Crystal record: FrCsRhF5 (Pmmm)

FrCsRhF5 was modelled from Fr2RhF5 (P4/mmm; itself a constructed crystal) by replacing 50% of the Fr by Cs in an ordered pattern.

Our DFT code relaxed the cell in r2SCAN, with our DFT code's soft PAW datasets, plane waves to 500 eV, Gaussian smearing of 0.1 eV. A copy was also relaxed with the hybrid HSE06 (our DFT code), PBEsol (our DFT code) and rMS-RPBEl (VASP).

Computing times, on virtual CPUs of a shared Intel Xeon server
Method | k-points | One run
r2SCAN (our DFT code) | 6×6×9 | 3.1 min on 1 CPU
PBEsol (our DFT code) | 6×6×9 | 1.8 min on 1 CPU
r2SCAN (our DFT code, second run) | 6×6×9 | 2 min on 1 CPU
rMS-RPBEl (VASP) | 6×6×9 | not given
HSE06 (our DFT code) | 3×3×4 | 96 s on 1 CPU
HSEsol (our DFT code) | 3×3×4 | 1.7 min on 1 CPU
HSE06 (VASP) | 3×3×5 | not given
One run is the wall time to compute the 8-atom cell from scratch, at fixed geometry with those k-points, plus any analysis of its bands, orbitals and charges, which differs between methods. Semilocal runs correct the energies, forces and stresses of HSE06 (our DFT code) and HSEsol (our DFT code) for a coarse k-mesh, and a single run's time leaves them out.

rMS-RPBEl is a regularised meta-GGA “made simple”, meant for molecules on metals. rMS-RPBEl typically makes a semiconductor's gap 0.8 eV too narrow. The HSE06 k-mesh is coarse, which can put its gap about 0.05 eV off.

The crystal is orthorhombic (Pmmm). Its primitive cell in JSON:
{"lattice_angstrom": [[-6.7617, 0.0, 0.0], [0.0, -6.5761, 0.0], [0.0, 0.0, 4.0501]], "species": ["F", "F", "F", "F", "F", "Rh", "Cs", "Fr"], "fractional": [[0.0, 0.0, 0.5], [0.2064, 0.2135, 0.0], [0.7936, 0.7865, 0.0], [0.7936, 0.2135, 0.0], [0.2064, 0.7865, 0.0], [0.0, 0.0, 0.0], [0.0, 0.5, 0.5], [0.5, 0.0, 0.5]]}

Rh has 6 F at 1.98 to 2.03 Å.

Property | r2SCAN | HSE06 | PBEsol | rMS-RPBEl
Band gap (eV) | 0.72 | 2.57 | 0.08 | 0.61
Formation energy (eV/atom) | −2.468 | −2.398 | −2.200 | −2.102
Volume per atom (Å³) | 22.51 | 23.14 | 21.95 | 25.00
Bulk modulus (GPa) | n/a | 24 | 25 | n/a
Harmonic-mean electron mass (m_e) | n/a | 0.730 | n/a | n/a
Harmonic-mean hole mass (m_e) | n/a | 5.76 | n/a | n/a

In r2SCAN the gap is indirect; the valence edge is mainly Rh d and F p; the conduction edge is mainly Rh d.

At 0 K, r2SCAN finds no imaginary vibration at the zone centre, though PBEsol finds it unstable, with imaginary vibration at the zone centre (down to 84i cm⁻¹).